Relaxed crystal structures

Li6NI3 (I4/m), relaxed in r2SCAN:
{"group": "I4/m", "cell": {"a": 6.713, "c": 9.568}, "sites": [["Li", "4e", 0, 0, 0.2007], ["Li", "8h", 0.1163, 0.2629, 0], ["N", "2a", 0, 0, 0], ["I", "2b", 0, 0, 0.5], ["I", "4d", 0, 0.5, 0.25]]}

Li6NBr3 (I4/m), relaxed in r2SCAN:
{"group": "I4/m", "cell": {"a": 6.301, "c": 8.904}, "sites": [["Li", "4e", 0, 0, 0.2129], ["Li", "8h", 0.1224, 0.2786, 0], ["N", "2a", 0, 0, 0], ["Br", "2b", 0, 0, 0.5], ["Br", "4d", 0, 0.5, 0.25]]}

La3NF6 (Imm2), relaxed in r2SCAN:
{"group": "Imm2", "cell": {"a": 4.048, "b": 13.363, "c": 5.813}, "sites": [["La", "2a", 0, 0, 0], ["La", "4d", 0, 0.3406, -0.0694], ["N", "2b", 0, 0.5, 0.7793], ["F", "4d", 0, 0.4037, 0.3228], ["F", "4d", 0, 0.1958, 0.6443], ["F", "4d", 0, 0.1653, 0.1759]]}

NH4(HF)2F (Imm2), relaxed in r2SCAN:
{"group": "Imm2", "cell": {"a": 8.362, "b": 5.31, "c": 3.84}, "sites": [["N", "2a", 0, 0, 0], ["H", "4c", 0.1005, 0, 0.155], ["H", "4d", 0, 0.1587, 0.8482], ["H", "4c", 0.3519, 0, 0.3824], ["F", "4c", 0.2435, 0, 0.4901], ["F", "2b", 0, 0.5, 0.7355]]}

Rb3NCl6 (Immm), relaxed in r2SCAN:
{"group": "Immm", "cell": {"a": 4.568, "b": 13.743, "c": 21.222}, "sites": [["Rb", "4i", 0, 0, 0.1695], ["Rb", "8l", 0, 0.3328, 0.1561], ["N", "4i", 0, 0, 0.0257], ["Cl", "4i", 0, 0, 0.3192], ["Cl", "8l", 0, 0.3306, 0.3165], ["Cl", "4i", 0, 0, 0.45], ["Cl", "8l", 0, 0.3159, 0.4499]]}

K3NCl6 (C2/m), relaxed in r2SCAN:
{"group": "C2/m", "cell": {"a": 21.936, "b": 4.379, "c": 13.374, "beta": 112.49}, "sites": [["K", "4i", 0.1616, 0, 0.0308], ["K", "4i", 0.1671, 0, 0.3648], ["K", "4i", 0.164, 0, 0.6997], ["N", "4i", 0.0256, 0, 0.5287], ["Cl", "4i", 0.3186, 0, 0.1209], ["Cl", "4i", 0.3186, 0, 0.7917], ["Cl", "4i", 0.3219, 0, 0.4605], ["Cl", "4i", 0.4519, 0, 0.2513], ["Cl", "4i", 0.4492, 0, 0.6378], ["Cl", "4i", 0.4513, 0, 0.9419]]}

K3NBr6 (C2/m), relaxed in r2SCAN:
{"group": "C2/m", "cell": {"a": 23.231, "b": 4.593, "c": 14.05, "beta": 112.07}, "sites": [["K", "4i", 0.1591, 0, 0.0314], ["K", "4i", 0.1654, 0, 0.3652], ["K", "4i", 0.1581, 0, 0.6982], ["N", "4i", 0.0242, 0, 0.5268], ["Br", "4i", 0.3154, 0, 0.1166], ["Br", "4i", 0.3143, 0, 0.7872], ["Br", "4i", 0.3187, 0, 0.4549], ["Br", "4i", 0.4481, 0, 0.2492], ["Br", "4i", 0.4445, 0, 0.6294], ["Br", "4i", 0.447, 0, 0.9369]]}

Cs3NF6 (P-1), relaxed in r2SCAN:
{"group": "P-1", "cell": {"a": 4.134, "b": 8.11, "c": 13.754, "alpha": 88.73, "beta": 87.89, "gamma": 85.15}, "sites": [["Cs", "2i", 0.019, 0.2554, 0.0578], ["Cs", "2i", 0.1923, 0.1535, 0.4054], ["Cs", "2i", 0.3587, 0.7468, 0.2537], ["N", "2i", 0.412, 0.5522, 0.4919], ["F", "2i", 0.0991, 0.5073, 0.6848], ["F", "2i", 0.2284, 0.104, 0.6158], ["F", "2i", 0.2957, 0.6639, 0.735], ["F", "2i", 0.4656, 0.94, 0.0622], ["F", "2i", 0.4727, 0.8224, 0.7857], ["F", "2i", 0.4802, 0.5429, 0.0667]]}

Na3NCl6 (C2/m), relaxed in r2SCAN:
{"group": "C2/m", "cell": {"a": 21.998, "b": 3.911, "c": 12.107, "beta": 111.57}, "sites": [["Na", "4i", 0.1802, 0, 0.0392], ["Na", "4i", 0.1789, 0, 0.3679], ["Na", "4i", 0.1737, 0, 0.7], ["N", "4i", 0.0262, 0, 0.5268], ["Cl", "4i", 0.3192, 0, 0.126], ["Cl", "4i", 0.3126, 0, 0.7917], ["Cl", "4i", 0.3152, 0, 0.4591], ["Cl", "4i", 0.4618, 0, 0.2474], ["Cl", "4i", 0.4411, 0, 0.646], ["Cl", "4i", 0.4517, 0, 0.9458]]}

Na3NCl6 (P-1), relaxed in r2SCAN:
{"group": "P-1", "cell": {"a": 3.919, "b": 10.911, "c": 12.16, "alpha": 66.85, "beta": 89.27, "gamma": 89.87}, "sites": [["Na", "2i", 0.2433, 0.3568, 0.4647], ["Na", "2i", 0.2474, 0.3434, 0.8045], ["Na", "2i", 0.2559, 0.3617, 0.1353], ["N", "2i", 0.4602, 0.0504, 0.9711], ["Cl", "2i", 0.0532, 0.8884, 0.8494], ["Cl", "2i", 0.0727, 0.9053, 0.554], ["Cl", "2i", 0.0821, 0.9198, 0.2562], ["Cl", "2i", 0.2521, 0.6368, 0.035], ["Cl", "2i", 0.2559, 0.6278, 0.7048], ["Cl", "2i", 0.2607, 0.6401, 0.3711]]}

K3NCl6 (C2/m), relaxed in r2SCAN:
{"group": "C2/m", "cell": {"a": 18.793, "b": 6.247, "c": 10.375, "beta": 96.69}, "sites": [["K", "4i", 0.0745, 0, 0.3318], ["K", "4i", 0.4066, 0, 0.328], ["K", "4i", 0.7388, 0, 0.3324], ["N", "4i", 0.01, 0, 0.0516], ["Cl", "4i", 0.2441, 0, 0.3638], ["Cl", "4i", 0.5759, 0, 0.364], ["Cl", "4i", 0.9087, 0, 0.3635], ["Cl", "4i", 0.1979, 0, 0.0942], ["Cl", "4i", 0.5216, 0, 0.0983], ["Cl", "4i", 0.843, 0, 0.1033]]}

K3NCl6 (P3), relaxed in r2SCAN:
{"group": "P3", "cell": {"a": 11.998, "c": 6.164}, "sites": [["K", "3d", 0.2992, 0.132, 0.75], ["K", "3d", 0.6909, 0.8628, 0.237], ["Cl", "3d", 0.2825, 0.1234, 0.2537], ["Cl", "3d", 0.7079, 0.8734, 0.734], ["Cl", "3d", 0.447, 0.0421, 0.0769], ["Cl", "3d", 0.5546, 0.9704, 0.9166], ["N", "1b", "1/3", "2/3", 0.5317], ["N", "1b", "1/3", "2/3", 0.709]]}
